Relaxed point defects in Ba8ZrTi7O24 (I4mm)

Each is one defect in a periodic cell, named by the atoms that it adds and removes. Nearby atoms may have rearranged, and its site needn't be the most stable one. Unless it was free, the lattice is the bulk crystal's, which may come from another functional.

One interstitial Na atom (Ba16NaO48Ti14Zr2, charge +1), relaxed in r2SCAN:
81
Lattice="4.0049 -4.0049 8.2191 -4.0049 4.0049 8.2191 -8.0097 -8.0097 0" pbc="T T T"
Na -6.04 -6.038 2.043
O -0.001 -1.952 2.002
Zr -3.968 -3.969 2.061
Ti -0.082 -0.085 2.13
O -7.991 -7.989 3.996
Ba -6.023 -9.98 4.132
Ba -9.98 -6.024 4.132
Ba -1.99 -6.014 4.129
O -4.012 -4.008 4.125
Ba -6.013 -1.989 4.129
Ba -1.98 -1.981 4.135
Ba -5.994 -5.996 4.54
O -6.037 -8.033 6.141
O -8.031 -6.035 6.146
O -2.015 -4.003 6.112
O -4.002 -2.014 6.117
O -0.014 -2.005 6.103
O -2.006 -0.014 6.099
Ti -8.003 -8.003 6.245
Ti -3.964 -7.959 6.243
O -3.992 -6.039 6.16
Ti -7.956 -3.963 6.242
O -6.04 -3.993 6.158
Ti 0.059 -3.951 6.241
Ti -3.907 -3.91 6.214
Ti -3.952 0.057 6.242
O -3.975 -8.024 8.073
O -8.027 -3.973 8.073
O -3.979 -3.977 8.117
O 0.01 -3.997 8.068
O -3.998 0.012 8.068
O -0.01 -0.008 8.096
Ba -5.949 -10.03 8.205
Ba -5.955 -5.956 8.246
Ba -2.011 -5.965 8.204
Ba -10.031 -5.949 8.205
Ba -5.966 -2.01 8.205
Ba -2.012 -2.013 8.226
O -4.079 -9.955 10.216
O -5.924 -7.944 10.191
O -2.055 -7.945 10.181
O -7.947 -5.924 10.196
O -3.979 -5.942 10.227
O 0.037 -5.917 10.19
O -9.959 -4.075 10.213
O -5.945 -3.978 10.223
O -1.959 -3.975 10.223
O 2.049 -4.002 10.217
O -7.948 -2.054 10.186
O 0.045 -2.059 10.195
O -3.977 -1.955 10.227
O -5.918 0.04 10.185
O -2.061 0.049 10.19
Zr -8.007 -8.009 10.287
Ti -4.035 -4.04 10.34
Ti -4.021 -8.039 10.375
Ti -8.036 -4.022 10.374
Ti -0.052 -3.994 10.376
Ti -3.993 -0.057 10.377
O -3.981 -8.02 12.223
O -8.021 -3.981 12.222
O -3.982 -3.98 12.223
O 0.011 -4.003 12.222
O -4.005 0.012 12.223
Ba -5.981 -5.982 12.307
Ba -2.002 -2.004 12.341
O -0.011 -0.008 12.325
O -6.029 -8.027 14.284
O -8.026 -6.026 14.288
O -4.003 -6.029 14.27
O -6.028 -4.004 14.268
O -2.02 -4.007 14.302
O -4.006 -2.021 14.308
O -0.009 -2.033 14.321
O -2.037 -0.011 14.318
Ti -7.981 -7.986 14.378
Ti -3.918 -3.918 14.385
Ba -5.989 -5.991 15.983
O -7.993 -7.991 16.285
O -4.002 -4.001 16.269
Ba -1.956 -1.955 16.418

N in place of one O atom (Ba16NO47Ti14Zr2, charge -1), loosely relaxed in r2SCAN:
80
Lattice="4.0049 -4.0049 8.2191 -4.0049 4.0049 8.2191 -8.0097 -8.0097 0" pbc="T T T"
O -0.004 -0.014 0.121
O -6.041 -8.023 2.033
Ti -7.941 -7.941 1.981
O -8.016 -6.049 2.035
Zr -3.998 -3.998 2.045
Ba -6.016 -9.966 4.092
Ba -9.959 -6.017 4.094
Ba -6.007 -6.007 4.109
O -4.004 -4.016 4.102
Ba -1.973 -1.971 4.125
O -0.013 -0.021 4.13
O -6.033 -8.03 6.093
Ti -7.937 -7.939 6.102
O -4.01 -6.064 6.091
O -8.008 -6.043 6.096
O -9.979 -4.029 6.128
O -6.007 -4.029 6.09
O -2 -4.033 6.097
O -0.01 -2.067 6.101
O -4.017 -2.046 6.102
O -2.063 -0.023 6.098
O -4.023 1.952 6.137
Ti -3.941 -7.973 6.222
Ti -8.016 -3.944 6.218
Ti -4.007 -3.95 6.175
Ti 0.021 -3.943 6.223
Ti -3.946 0.062 6.226
O -3.994 -8.01 8.073
O -7.999 -3.998 8.068
O -4.008 -4.017 8.088
O -0.007 -4.023 8.077
O -4.025 -0.012 8.077
O -0.008 -0.015 8.054
Ba -5.952 -10.032 8.158
Ba -10.025 -5.955 8.165
Ba -5.964 -5.964 8.17
Ba -2.025 -5.951 8.181
Ba -5.958 -2.025 8.184
Ba -2.018 -2.012 8.179
O -5.93 -8.044 10.148
Zr -8.004 -8.007 10.22
O -2.075 -8.039 10.171
O -4.019 -6.048 10.207
O -8.034 -5.936 10.152
O -0.028 -5.943 10.185
O -6.039 -4.027 10.202
O -2.064 -4.03 10.206
O -8.027 -2.08 10.177
O -4.025 -2.069 10.208
O -0.031 -2.092 10.162
O -5.939 -0.035 10.178
O -2.088 -0.037 10.154
Ti -3.998 -7.94 10.338
Ti -7.937 -4.001 10.341
O 1.948 -4.024 10.255
Ti -3.944 -3.943 10.319
Ti -3.996 0.073 10.347
O -4.02 1.944 10.257
Ti 0.072 -3.995 10.351
O -4 -8 12.198
O -7.995 -4.01 12.198
O -4.012 -4.017 12.212
O -0.025 -4.005 12.213
O -4.001 -0.025 12.207
N -8.005 -8.012 12.339
Ba -5.973 -5.973 12.333
Ba -2 -5.98 12.343
Ba -2.013 -2.006 12.321
Ba -5.978 -1.997 12.351
Ti -8.007 -7.969 14.146
O -8.018 -6.016 14.348
O -4.007 -6.049 14.309
O -6.028 -4.032 14.307
O -2.052 -4.033 14.305
O -4.015 -2.069 14.31
Ti -3.947 -3.945 14.406
O -2.027 -0.032 14.35
O -4.006 -4.014 16.292
Ba -6.035 -6.03 16.38
Ba -1.949 -1.94 16.407

N in place of one O atom (Ba16NO47Ti14Zr2, charge +1, atomic moments summing to 1.4 μB), relaxed in r2SCAN:
80
Lattice="4.0049 -4.0049 8.2191 -4.0049 4.0049 8.2191 -8.0097 -8.0097 0" pbc="T T T"
Ti -7.998 -8.012 2.111
Zr -4 -4.006 2.064
O -8.008 -8.01 3.977
Ba -6.031 -9.98 4.112
Ba -6.007 -6.037 4.117
O -3.994 -4.007 4.106
Ba -1.984 -1.982 4.115
Ba -1.985 1.946 4.081
O -6.019 -8.013 6.081
O -8.019 -5.989 6.078
O -3.992 -6.037 6.1
O -5.968 -4.01 6.092
O -1.993 -4.01 6.091
O -3.993 -1.999 6.1
O -0.01 -1.986 6.089
O -1.997 0.007 6.08
Ti -3.988 -7.982 6.23
Ti -7.861 -4.001 6.212
Ti -3.957 -3.982 6.18
Ti -0.03 -4.01 6.232
Ti -3.992 0.009 6.23
Ti 0.004 -0.014 6.205
O -8.024 -4.003 8.038
O -8.01 -8.004 8.071
O -4.002 -8.015 8.06
O -3.993 -4.005 8.073
O -0.007 -4.004 8.056
O -4.001 0.002 8.057
Ba -5.981 -10.024 8.203
Ba -2.036 -10.014 8.219
Ba -5.959 -5.989 8.203
Ba -2.032 -5.983 8.205
Ba -5.961 -2.016 8.207
Ba -2.029 -2.023 8.205
Ba -2.033 2.007 8.217
O -4.005 -10.018 10.215
O -5.931 -8.011 10.179
O -2.075 -8.013 10.186
O -4.004 -6.002 10.216
O -8.01 -5.938 10.178
O -0.001 -5.937 10.175
O -10.024 -4.007 10.195
O -6.004 -4.009 10.195
O -2.012 -4.006 10.201
O 2.013 -4.003 10.196
O -8.011 -2.074 10.174
O 0.002 -2.074 10.178
O -4.003 -2.012 10.21
O -5.933 -0.002 10.172
O -2.07 0.002 10.185
O -4.004 2.007 10.209
Zr -8.003 -8.01 10.279
Ti -8.008 -4.003 10.347
Ti -3.993 -4 10.329
Ti 0.001 -4.007 10.348
Ti -4.004 -8.008 10.372
Ti -4.006 0.002 10.367
O -4.01 -8.008 12.226
O -8.011 -4.007 12.192
O -4.005 -4.003 12.196
O 0.002 -4.006 12.193
O -4.012 0.001 12.207
O -7.991 -8.015 12.336
Ba -2.003 -5.976 12.331
Ba -5.989 -5.95 12.3
Ba -5.99 -2.021 12.334
Ba -2.027 -2.035 12.329
N -6.007 -8.015 14.3
O -8.006 -6.037 14.312
O -4.011 -6.026 14.295
O -6.003 -4.023 14.297
O -2.014 -4.011 14.3
O -4.016 -2.019 14.308
O -0.001 -2.002 14.313
O -2.057 -0.006 14.301
Ti -4 -3.997 14.425
Ti -0.143 0.01 14.386
O -8.005 -8.013 16.276
O -4.008 -4.011 16.285
Ba -1.979 -1.988 16.427

N in place of one O atom (Ba16NO47Ti14Zr2, charge +3), loosely relaxed in r2SCAN:
80
Lattice="4.0049 -4.0049 8.2191 -4.0049 4.0049 8.2191 -8.0097 -8.0097 0" pbc="T T T"
Ba -1.978 -1.997 0.031
O -8.017 -6.061 2.007
Zr -4.006 -4.01 2.049
O -0.058 -2.059 2.083
Ti -7.962 -7.91 2.159
O -8.009 -7.967 4.041
O -4.025 -7.981 4.098
Ba -9.994 -6.004 4.119
Ba -5.999 -6.013 4.102
O -4.001 -4.019 4.094
Ba -1.995 -1.964 4.125
Ba 1.97 -1.985 4.151
Ti -7.742 -3.681 5.745
O -6.068 -7.991 6.116
O -2.062 -7.978 6.113
O -7.984 -5.914 6.083
O -4.021 -5.947 6.132
O -1.98 -3.98 6.12
O -5.947 -3.897 6.089
O -0.012 -1.983 6.123
O -3.992 -1.933 6.071
O -2.019 0.043 6.106
Ti -3.929 -8.071 6.238
Ti -3.958 -4.053 6.186
Ti -0.071 -4.029 6.247
Ti -3.93 -0.056 6.217
Ti 0.04 -0.114 6.233
O -9.554 -4.25 6.392
N -8.397 -4.936 7.033
O -8.036 -7.969 8.091
O -4.016 -8.003 8.137
O -4.013 -3.97 8.085
O 0.006 -3.994 8.076
O -4.055 -0.031 8.058
Ba -5.976 -10.026 8.225
Ba -5.981 -5.969 8.183
Ba -2.009 -5.962 8.205
Ba -5.924 -1.98 8.215
Ba -2.036 -2.014 8.234
Ba -2.239 1.898 8.358
O -8.062 -2.136 10.087
O -5.938 -8.005 10.192
O -2.084 -8.032 10.166
Ti -3.996 -7.884 10.172
O -4.025 -6.022 10.163
O -8.064 -5.904 10.186
O -0.012 -5.936 10.186
O -10.041 -4.026 10.215
O -6.12 -4.024 10.175
O -2.068 -3.993 10.2
O 1.987 -4.004 10.214
O -0.006 -2.054 10.184
O -4.043 -2.043 10.239
O -5.952 -0.053 10.211
Zr -8.004 -7.984 10.29
Ti 0.108 -3.973 10.333
Ti -3.943 -3.917 10.32
O -2.092 -0.041 10.267
Ti -4.035 0.047 10.447
Ti -7.994 -4.007 10.514
O -3.977 -7.933 12.148
Ba -1.897 -5.862 12.225
O -4.034 -4.006 12.204
O 0.017 -3.962 12.192
Ba -5.998 -5.931 12.288
Ba -5.982 -2.007 12.349
Ba -1.998 -2.018 12.317
O -4.025 -0.007 12.288
O -7.919 -7.963 12.391
O -7.959 -5.973 14.348
O -4.007 -5.923 14.325
O -2.059 -3.964 14.286
O -4.018 -1.972 14.318
O -0.012 -1.947 14.331
O -2.016 0.018 14.328
Ti -3.914 -3.91 14.422
Ti -0.195 -0.076 14.42
O -8.015 -8 16.303
O -4 -3.985 16.279
Ba -6.041 -6.042 16.412

N in place of one O atom (Ba16NO47Ti14Zr2, atomic moments summing to 0.7 μB), loosely relaxed in r2SCAN:
80
Lattice="4.0049 -4.0049 8.2191 -4.0049 4.0049 8.2191 -8.0097 -8.0097 0" pbc="T T T"
O -6.094 -8.026 2.018
Zr -4.002 -4.001 2.028
Ti -7.949 -7.937 2.108
O -0.032 0.011 4.008
Ba -6.007 -9.97 4.111
Ba -9.993 -6.006 4.108
Ba -5.993 -6.017 4.103
O -4.001 -4.019 4.082
Ba -1.984 -1.966 4.112
O -6.023 -4.036 6.047
O -6.073 -8.019 6.079
O -4.012 -6.063 6.088
O -8.032 -6.016 6.12
O -2.035 -4.026 6.082
O -8.029 -2.084 6.127
O -4.019 -2.037 6.085
O -0.03 -2.02 6.081
O -2.048 -0.01 6.078
Ti -7.952 -7.956 6.185
Ti -3.926 -7.949 6.184
Ti -7.93 -3.969 6.168
Ti -3.948 -3.935 6.156
Ti 0.051 -3.931 6.215
Ti -3.945 0.067 6.213
O -4.01 -8.021 8.051
N -8.014 -4.007 8.132
O -4.014 -4.013 8.075
O -0.019 -4.002 8.058
O -4.016 -0.002 8.06
O -0.015 -0.005 8.06
Ba -5.964 -10.023 8.18
Ba -10.054 -5.955 8.186
Ba -5.931 -5.974 8.174
Ba -2.015 -5.958 8.179
Ba -5.938 -2.015 8.177
Ba -2.022 -2.014 8.183
O -4.036 -10.062 10.201
O -5.946 -8.032 10.164
O -2.082 -8.046 10.163
O -4.013 -6.049 10.201
O -8.033 -5.935 10.158
O -0.03 -5.945 10.172
O -6.017 -4.029 10.246
O -2.056 -4.026 10.197
O 1.95 -4.02 10.198
O -8.03 -2.09 10.161
O -4.016 -2.063 10.214
O -0.034 -2.076 10.172
O -5.943 -0.036 10.161
O -2.091 -0.017 10.164
O -4.039 1.968 10.212
Zr -8.012 -8.002 10.251
Ti -4.001 -7.942 10.33
Ti -7.906 -4.001 10.318
Ti 0.065 -3.996 10.34
Ti -3.938 -3.941 10.329
Ti -4.008 0.085 10.347
O -4.01 -8.02 12.186
O -8.016 -4.014 12.235
O -4.002 -4.032 12.224
O -0.016 -4.007 12.197
O -4.019 0.001 12.2
Ba -5.979 -5.982 12.332
Ba -1.992 -5.981 12.323
Ba -5.974 -2.001 12.33
Ba -2.006 -1.994 12.33
O -0.027 -0.001 12.303
O -6.069 -8.034 14.276
O -8.041 -6.043 14.31
O -6.034 -4.04 14.296
O -2.055 -4.038 14.295
O -4.027 -2.056 14.299
O -0.038 -2.055 14.305
O -2.071 -0.018 14.302
Ti -7.946 -7.938 14.376
Ti -3.942 -3.934 14.4
O -4.013 -4.012 16.279
O -0.019 -0.008 16.298
Ba -6.044 -6.019 16.4
Ba -1.969 -1.948 16.401

N in place of one O atom (Ba16NO47Ti14Zr2, charge +2, atomic moments summing to 0.7 μB), loosely relaxed in r2SCAN:
80
Lattice="4.0049 -4.0049 8.2191 -4.0049 4.0049 8.2191 -8.0097 -8.0097 0" pbc="T T T"
O -8.009 -6.074 2.003
Ti -7.923 -7.944 2.113
Zr -3.985 -4.009 2.063
O 0.022 -0.024 3.996
Ba -9.97 -6.028 4.094
Ba -5.988 -6.033 4.093
O -4.007 -4.049 4.117
Ba -1.965 -1.967 4.13
Ba 1.98 -1.991 4.155
Ti -7.802 -3.89 5.825
O -7.93 -6.069 6.037
O -7.917 -2.046 6.022
O -5.936 -8.05 6.109
O -3.981 -6.08 6.13
O -1.981 -4.029 6.114
O -3.982 -2.054 6.086
O 0.025 -2.06 6.107
O -1.941 -0.014 6.094
O -3.969 1.958 6.113
Ti -8.059 -7.924 6.2
Ti -4.053 -7.934 6.244
N -9.845 -4.052 6.229
O -5.984 -4.042 6.162
Ti -3.922 -3.921 6.189
Ti 0.007 -3.929 6.246
Ti -4.054 0.069 6.212
O -9.041 -4.049 7.331
O -7.99 -8 8.087
O -3.997 -4.006 8.097
O 0.015 -4.007 8.088
O -4.02 -0.048 8.058
Ba -5.989 -10.01 8.216
Ba -2.088 -9.905 8.248
O -4.018 -7.985 8.158
Ba -5.992 -5.965 8.18
Ba -1.994 -5.938 8.192
Ba -5.947 -1.985 8.19
Ba -2.013 -2.005 8.211
Ba -5.98 2.017 8.216
Ba -2.132 1.875 8.296
O -8.041 -5.906 10.13
O -8.054 -2.136 10.116
O -5.924 -8.02 10.216
O -2.072 -8.009 10.188
Ti -3.998 -7.88 10.206
O -4.025 -6.032 10.202
O 0.003 -5.951 10.188
O -10.023 -4.041 10.237
O -6.112 -4.023 10.156
O -2.053 -4.009 10.205
O 1.989 -4.02 10.211
O 0.006 -2.068 10.194
O -4.025 -2.046 10.221
O -5.938 -0.058 10.213
O -2.068 -0.048 10.242
O -4.025 1.931 10.244
Zr -7.988 -8.001 10.303
Ti 0.114 -3.992 10.337
Ti -3.928 -3.915 10.312
Ti -4.014 0.043 10.413
Ti -7.978 -4.009 10.516
O -3.939 -7.998 12.183
O -4.019 -4.009 12.19
O 0.039 -3.997 12.202
Ba -5.968 -5.96 12.324
Ba -1.93 -5.904 12.265
O -7.978 -4.022 12.316
Ba -1.988 -2.012 12.348
O -4 -0.023 12.257
O -7.928 -7.995 12.371
Ba -5.961 -1.998 12.368
O -5.95 -4.045 14.335
O -1.954 -4.021 14.283
O -3.984 -2.062 14.319
O -1.996 -0.029 14.342
O -7.965 -6.068 14.369
Ti -4.034 -3.934 14.416
Ti -0.093 0.058 14.453
O -3.973 -4.03 16.292
O 0.013 -0.026 16.333

One O vacancy (Ba16O47Ti14Zr2, net moment 1 μB), relaxed in r2SCAN:
79
Lattice="4.0049 -4.0049 8.2191 0 0 16.4382 -8.0097 -8.0097 0" pbc="T T T"
O -7.937 -8.034 3.91
Ba -1.968 -5.993 4.133
O -4.009 -4.024 4.091
Ba 1.986 -2.012 4.156
O -6.017 -8.007 6.065
O -4.012 -6.009 6.093
Ti -4.005 -4.008 6.142
O -1.988 -4.004 6.1
O 0.004 -2.002 6.084
Ti -4.009 -8.002 6.197
Ti -0.018 -3.997 6.238
O -4.021 -8.005 8.046
Ba -5.992 -10.01 8.137
Ba -5.96 -5.999 8.125
Ba -2.023 -5.996 8.138
O -3.995 -4.009 8.129
O -0.01 -4 8.088
O -3.916 -10.124 10.179
O -5.947 -8.016 10.167
O -2.087 -8.007 10.171
Zr -0.012 -8.02 10.206
O -4.009 -6.033 10.212
O 0.004 -5.947 10.188
O -1.996 -4.016 10.223
O 1.977 -4.006 10.205
Ti 3.752 -3.983 10.233
Ti -3.941 -3.942 10.222
O -0.003 -2.063 10.185
Ti -3.999 -7.926 10.34
Ti -0.103 -4.005 10.322
O -4.017 -8.016 12.188
O -0.013 -4.003 12.222
Ba -6.002 -10.008 12.34
Ba -2.02 -6.001 12.338
Ba 1.994 -6.006 12.347
O -3.996 -4.008 12.293
Ba -2.033 -9.991 12.352
Ba -5.972 -6.001 12.365
O -4.008 -10.017 14.297
O -6.006 -8.011 14.324
O -2.029 -8.014 14.344
O -4.011 -6.025 14.31
O -0.002 -6.012 14.306
O -1.997 -4.005 14.304
O 2.036 -4.004 14.263
O 0.001 -1.995 14.303
Ti -4.003 -12.012 14.368
Ti -0.023 -4.008 14.376
Ti -0.003 -0.003 14.359
Ti -4.01 -8.003 14.465
O -4 -12.008 16.275
O -4.044 -8.019 16.346
Ba -1.959 -5.992 16.335
O -4.009 -4.012 16.294
O 0.008 -4.006 16.254
Ba -2 -2.013 16.339
Ba 1.955 -2.038 16.303
O -7.951 -8.031 16.404
Ba 1.966 -6.012 16.354
O -4.18 -9.885 18.377
O -1.979 -8.029 18.432
O -4.164 -6.15 18.377
O 0 -6.051 18.428
O -1.929 -4.035 18.391
O 1.926 -4.048 18.383
O 0.08 -1.979 18.399
Ti -3.759 -8.013 18.51
Zr 3.994 -3.999 18.455
Ti 0.01 -3.95 18.548
O -4.061 -8.015 20.358
O 0.006 -3.991 20.398
O -4.001 -11.997 20.537
Ba 1.978 -6.006 20.554
O -4.009 -10.013 22.54
O -2.029 -8.008 22.502
Ti 0.005 -8.002 22.502
O 0 -5.998 22.522
O 2.022 -4.002 22.568
Ba -2.045 -9.974 24.535
